Relaxed surfaces of LiTa3O8 (P21/c)

Miller indices refer to the conventional cell with roughly a = 7.4 Å, b = 5.0 Å, c = 15.2 Å, beta = 107.3°. A slab's termination, or an adsorbate's site, needn't be the most stable one. Unless it was free, the lattice is the bulk crystal's, which may come from another functional.

A (001) slab (8 Li, 64 O and 24 Ta atoms), relaxed in r2SCAN with the first 28 atoms held:
96
Lattice="5.0446 7.4632 0 -5.0446 7.4632 0 0 0 30.6253" pbc="T T F"
O -3.192 6.993 6.179
O 1.853 6.993 6.178
O -0.396 0.941 7.477
O -0.396 8.404 7.477
Ta -3.803 7.39 7.73
Ta 1.242 7.39 7.73
O 0.247 5.722 8.209
O -2.964 9.236 8.157
O 2.081 9.236 8.157
O 0.246 13.185 8.21
Li 1.141 3.524 8.335
Li 1.139 10.988 8.334
O -0.727 3.371 8.916
O -0.729 10.834 8.916
O -2.172 6.884 8.957
O 2.873 6.885 8.958
Ta -1.304 9.021 9.009
Ta 3.741 9.021 9.009
Ta -1.179 5.273 9.378
Ta -1.18 12.736 9.379
O -2.941 4.393 9.906
O 2.103 4.392 9.906
O 0.298 0.654 9.975
O 0.298 8.117 9.975
O -2.132 9.057 10.891
O 2.912 9.058 10.891
O -0.369 5.399 10.993
O -0.369 12.863 10.994
Ta -3.748 8.117 11.601
Ta 1.297 8.117 11.601
Ta 1.373 4.473 11.691
Ta 1.373 11.936 11.691
O 0.399 2.794 11.788
O -3.028 6.408 11.764
O 2.018 6.407 11.764
O 0.399 10.258 11.788
O -2.108 3.885 12.561
O -2.108 11.348 12.562
O -0.315 7.903 12.658
O 4.73 7.904 12.658
Ta -1.24 2.146 12.916
Ta -1.24 9.609 12.917
Li -1.197 6.088 12.974
Li 3.847 6.089 12.975
O -2.888 8.79 13.336
O 2.156 8.791 13.337
O 0.57 5.001 13.502
O 0.57 12.464 13.503
O -0.578 2.464 14.625
O -0.576 9.926 14.625
O -2.163 6.136 14.791
O 2.882 6.137 14.79
Ta 1.234 5.319 15.211
Li -3.856 8.84 15.152
Li 1.19 8.84 15.153
Ta 1.233 12.781 15.211
O -4.736 7.023 15.469
O 0.309 7.024 15.47
O 2.101 3.578 15.565
O 2.101 11.043 15.568
O -0.406 4.67 16.34
O -0.405 12.132 16.339
Ta -1.379 2.992 16.437
O -2.024 8.519 16.364
O 3.021 8.52 16.363
Ta -1.38 10.454 16.436
Ta -1.303 6.809 16.525
Ta 3.742 6.811 16.526
O 0.362 2.065 17.135
O 0.361 9.528 17.135
O -2.919 5.87 17.236
O 2.126 5.87 17.236
O -0.305 6.808 18.153
O -2.112 10.536 18.221
O 2.934 10.536 18.221
O -0.304 14.274 18.152
Ta 1.173 9.654 18.75
Ta 1.172 2.19 18.751
Ta -3.747 5.905 19.118
Ta 1.297 5.905 19.118
O 0.722 4.092 19.214
O -2.88 8.043 19.171
O 2.164 8.043 19.171
O 0.721 11.556 19.211
Li -1.143 3.938 19.798
Li -1.147 11.4 19.793
O -0.256 1.744 19.918
O -0.255 9.206 19.917
O -2.087 5.689 19.97
O 2.958 5.691 19.97
Ta -1.247 7.536 20.397
Ta 3.796 7.536 20.398
O 0.39 13.986 20.649
O 0.391 6.523 20.65
O -1.857 7.931 21.949
O 3.187 7.931 21.95
